Relaxed structures: Cu(111) on SiO2(001) (α-cristobalite structure)

The metal film is strained to fit the substrate, and the learned potential PET-MAD placed it. DFT then relaxed the substrate's upper half and the film's two nearest planes, with the rest of the film rigid.

The substrate's slab alone (48 O and 24 Si atoms), relaxed in r2SCAN+rVV10:
72
Lattice="4.8969 4.8969 0 -9.7939 4.8969 0 0 0 31.542" pbc="T T F"
O 1.147 1.602 5.5
O -3.75 6.499 5.5
O 1.147 6.499 5.5
Si -3.356 2.886 6.191
Si 1.541 2.886 6.191
Si -3.356 7.783 6.191
O -6.782 3.51 6.319
O -1.885 3.511 6.319
O 3.012 3.511 6.319
O -4.295 3.776 7.143
O 0.602 3.776 7.143
O -4.295 8.673 7.143
Si -5.845 3.969 7.555
Si -0.947 3.969 7.555
Si 3.949 3.969 7.555
O -1.179 0.605 7.981
O -6.076 5.502 7.981
O -1.179 5.502 7.981
O -1.294 3.058 8.854
O -6.191 7.955 8.854
O -1.294 7.955 8.854
Si -1.528 1.516 9.265
Si -6.425 6.412 9.265
Si -1.528 6.412 9.265
O -7.975 6.21 9.672
O -3.078 6.21 9.672
O 1.819 6.21 9.672
O -0.628 1.137 10.552
O -5.525 6.034 10.552
O -0.628 6.034 10.552
Si 0.919 0.921 10.955
Si -3.978 5.818 10.955
Si 0.919 5.818 10.955
O -3.75 4.272 11.357
O 1.147 4.272 11.357
O -3.75 9.169 11.357
O -3.609 1.825 12.242
O 1.291 1.823 12.241
O -3.61 6.721 12.242
Si -3.375 3.371 12.644
Si 1.526 3.369 12.641
Si -3.375 8.267 12.642
O -6.725 3.584 13.046
O 3.073 3.583 13.045
O -1.828 3.583 13.053
O -4.277 3.767 13.925
O 0.627 3.758 13.924
O -4.273 8.661 13.926
Si -5.827 3.964 14.333
Si -0.922 3.963 14.334
Si -5.824 8.86 14.332
O -1.163 0.609 14.743
O -6.068 5.505 14.747
O -1.147 5.507 14.743
O -1.266 3.054 15.62
O -1.279 7.95 15.615
O -6.174 7.951 15.617
Si -1.508 1.521 16.043
Si -6.402 6.418 16.049
Si -1.503 6.415 16.041
O -3.052 6.201 16.442
O 1.838 6.234 16.45
O -7.948 6.234 16.477
O -0.57 1.055 17.276
O -5.461 5.955 17.279
O -0.571 5.969 17.284
Si -8.901 5.3 17.371
Si -3.994 5.316 17.392
Si 0.907 5.367 17.432
O -3.63 8.87 17.99
O -3.615 4.019 18.07
O 1.314 4.108 18.16

The substrate's slab alone (48 O and 24 Si atoms), relaxed in r2SCAN+rVV10:
72
Lattice="4.8969 4.8969 0 -9.7939 4.8969 0 0 0 31.542" pbc="T T F"
O 1.147 1.602 5.5
O -3.75 6.499 5.5
O 1.147 6.499 5.5
Si -3.356 2.886 6.191
Si 1.541 2.886 6.191
Si -3.356 7.783 6.191
O -6.782 3.51 6.319
O -1.885 3.511 6.319
O 3.012 3.511 6.319
O -4.295 3.776 7.143
O 0.602 3.776 7.143
O -4.295 8.673 7.143
Si -5.845 3.969 7.555
Si -0.947 3.969 7.555
Si 3.949 3.969 7.555
O -1.179 0.605 7.981
O -6.076 5.502 7.981
O -1.179 5.502 7.981
O -1.294 3.058 8.854
O -6.191 7.955 8.854
O -1.294 7.955 8.854
Si -1.528 1.516 9.265
Si -6.425 6.412 9.265
Si -1.528 6.412 9.265
O -7.975 6.21 9.672
O -3.078 6.21 9.672
O 1.819 6.21 9.672
O -0.628 1.137 10.552
O -5.525 6.034 10.552
O -0.628 6.034 10.552
Si 0.919 0.921 10.955
Si -3.978 5.818 10.955
Si 0.919 5.818 10.955
O -3.75 4.272 11.357
O 1.147 4.272 11.357
O -3.75 9.169 11.357
O -3.595 1.824 12.239
O 1.301 1.824 12.239
O -3.595 6.721 12.239
Si -3.368 3.37 12.64
Si 1.528 3.37 12.64
Si -3.368 8.267 12.64
O -6.718 3.586 13.044
O -1.821 3.586 13.044
O 3.076 3.586 13.044
O -4.268 3.761 13.924
O 0.629 3.761 13.924
O -4.268 8.658 13.924
Si -5.819 3.964 14.33
Si -0.922 3.964 14.33
Si -5.819 8.861 14.33
O -1.157 0.611 14.741
O -6.054 5.508 14.741
O -1.157 5.508 14.741
O -1.27 3.055 15.615
O -6.167 7.952 15.615
O -1.27 7.952 15.615
Si -1.501 1.52 16.041
Si -6.398 6.417 16.041
Si -1.501 6.417 16.041
O -7.946 6.224 16.454
O -3.049 6.224 16.454
O 1.848 6.224 16.454
O -0.563 1.06 17.274
O -5.46 5.957 17.274
O -0.563 5.957 17.274
Si -8.887 5.33 17.402
Si -3.99 5.33 17.402
Si 0.907 5.33 17.402
O -3.598 4.039 18.086
O 1.299 4.039 18.086
O -3.598 8.936 18.086

The strained film alone (52 Cu atoms), relaxed in r2SCAN+rVV10:
52
Lattice="4.8969 4.8969 0 -9.7939 4.8969 0 0 0 31.542" pbc="T T F"
Cu -0.507 1.617 20.382
Cu -4.651 3.124 20.382
Cu -2.014 3.501 20.382
Cu 0.623 3.877 20.382
Cu 3.26 4.254 20.382
Cu -8.794 4.631 20.382
Cu -6.157 5.007 20.382
Cu -3.52 5.384 20.382
Cu -0.884 5.761 20.382
Cu 1.753 6.138 20.382
Cu -7.664 6.891 20.382
Cu -5.027 7.268 20.382
Cu -2.39 7.644 20.382
Cu -1.923 1.983 22.407
Cu 0.714 2.36 22.407
Cu -6.066 3.49 22.407
Cu -3.429 3.866 22.407
Cu -0.792 4.243 22.407
Cu 1.844 4.62 22.407
Cu 4.481 4.996 22.407
Cu -7.573 5.373 22.407
Cu -4.936 5.75 22.407
Cu -2.299 6.126 22.407
Cu 0.338 6.503 22.407
Cu -6.443 7.633 22.407
Cu -3.806 8.01 22.407
Cu 0.807 0.851 24.445
Cu -3.336 2.358 24.445
Cu -0.699 2.735 24.445
Cu 1.937 3.112 24.445
Cu -7.48 3.865 24.445
Cu -4.843 4.242 24.445
Cu -2.206 4.618 24.445
Cu 0.431 4.995 24.445
Cu 3.067 5.372 24.445
Cu -6.35 6.125 24.445
Cu -3.713 6.502 24.445
Cu -1.076 6.878 24.445
Cu -5.22 8.385 24.445
Cu -0.574 1.354 26.5
Cu -4.717 2.86 26.5
Cu -2.081 3.237 26.5
Cu 0.556 3.614 26.5
Cu 3.193 3.991 26.5
Cu -6.224 4.744 26.5
Cu -3.587 5.121 26.5
Cu -0.95 5.497 26.5
Cu 1.686 5.874 26.5
Cu -7.731 6.627 26.5
Cu -5.094 7.004 26.5
Cu -2.457 7.381 26.5
Cu -3.964 9.264 26.5
